Relaxed crystal structures

W2Re2C (P-3m1), relaxed in r2SCAN:
{"group": "P-3m1", "cell": {"a": 2.936, "c": 9.02}, "sites": [["C", "1a", 0, 0, 0], ["W", "2d", "1/3", "2/3", 0.1361], ["Re", "2d", "1/3", "2/3", 0.6151]]}
